Relaxed point defects in Sc3Hf6Co8 (P4/m)

Each is one defect in a periodic cell, named by the atoms that it adds and removes. Nearby atoms may have rearranged, and its site needn't be the most stable one. Unless it was free, the lattice is the bulk crystal's, which may come from another functional.

One Sc vacancy (Co48Hf36Sc17, net moment 36.3 μB), relaxed in r2SCAN:
101
Lattice="0 0 9.5225 13.166 0 0 13.166 13.166 19.045" pbc="T T T"
Hf 5.043 0.374 1.588
Co 10.124 0.696 3.139
Co 6.918 1.527 3.175
Sc 0 0 3.321
Hf 5.053 0.361 4.761
Hf 2.11 1.321 4.761
Hf 11.845 2.11 4.761
Sc 8.845 2.723 4.761
Sc 0 0 6.201
Co 6.918 1.527 6.347
Co 10.124 0.696 6.383
Co 3.935 2.303 6.388
Co 13.862 3.042 6.383
Co 10.863 3.935 6.388
Hf 5.043 0.374 7.934
Sc 8.885 2.721 7.932
Hf 5.823 3.51 7.939
Sc 15.887 4.281 7.932
Hf 12.792 5.043 7.934
Hf 1.973 1.214 8.005
Hf 11.952 1.973 8.005
Co 10.035 0.725 9.522
Co 6.929 1.528 9.522
Co 3.931 2.296 9.522
Co 13.891 3.131 9.522
Co 10.87 3.931 9.522
Co 7.753 4.642 9.522
Co 17.808 5.413 9.522
Co 14.693 6.237 9.522
Hf 1.973 1.214 11.04
Hf 11.952 1.973 11.04
Sc 8.885 2.721 11.113
Hf 5.823 3.51 11.106
Sc 15.887 4.281 11.113
Hf 12.792 5.043 11.111
Hf 9.656 5.823 11.106
Sc 6.583 6.583 11.108
Hf 16.675 7.343 11.106
Co 3.935 2.303 12.657
Co 13.862 3.042 12.662
Co 10.863 3.935 12.657
Co 7.747 4.639 12.696
Co 17.805 5.419 12.696
Co 14.693 6.248 12.698
Co 11.639 6.918 12.698
Co 8.527 7.747 12.696
Co 18.585 8.527 12.696
Hf 5.805 3.511 14.284
Sc 15.889 4.321 14.284
Hf 12.805 5.053 14.284
Hf 9.655 5.805 14.284
Sc 6.583 6.583 14.284
Hf 16.677 7.361 14.284
Hf 13.527 8.113 14.284
Sc 10.443 8.845 14.284
Hf 20.527 9.655 14.284
Co 7.747 4.639 15.871
Co 17.805 5.419 15.871
Co 14.693 6.248 15.87
Co 11.639 6.918 15.87
Co 8.527 7.747 15.871
Co 18.585 8.527 15.871
Co 15.469 9.231 15.911
Co 12.47 10.124 15.906
Co 22.397 10.863 15.911
Hf 9.656 5.823 17.462
Sc 6.583 6.583 17.459
Hf 16.675 7.343 17.462
Hf 13.54 8.123 17.457
Sc 10.445 8.885 17.454
Hf 20.509 9.656 17.462
Sc 17.447 10.445 17.454
Hf 14.38 11.193 17.528
Hf 24.359 11.952 17.528
Co 11.638 6.929 19.045
Co 8.524 7.753 19.045
Co 18.579 8.524 19.045
Co 15.462 9.235 19.045
Co 12.441 10.035 19.045
Co 22.4 10.87 19.045
Co 19.403 11.638 19.045
Co 16.297 12.441 19.045
Hf 13.54 8.123 20.633
Sc 10.445 8.885 20.636
Hf 20.509 9.656 20.628
Sc 17.447 10.445 20.636
Hf 14.38 11.193 20.562
Hf 24.359 11.952 20.562
Hf 21.289 12.792 20.633
Co 15.469 9.231 22.179
Co 12.47 10.124 22.184
Co 22.397 10.863 22.179
Co 19.414 11.639 22.22
Co 16.208 12.47 22.184
Sc 17.486 10.443 23.806
Hf 14.487 11.056 23.806
Hf 24.222 11.845 23.806
Hf 21.279 12.805 23.806
Co 19.414 11.639 25.392
Co 16.208 12.47 25.428
Hf 21.289 12.792 26.979
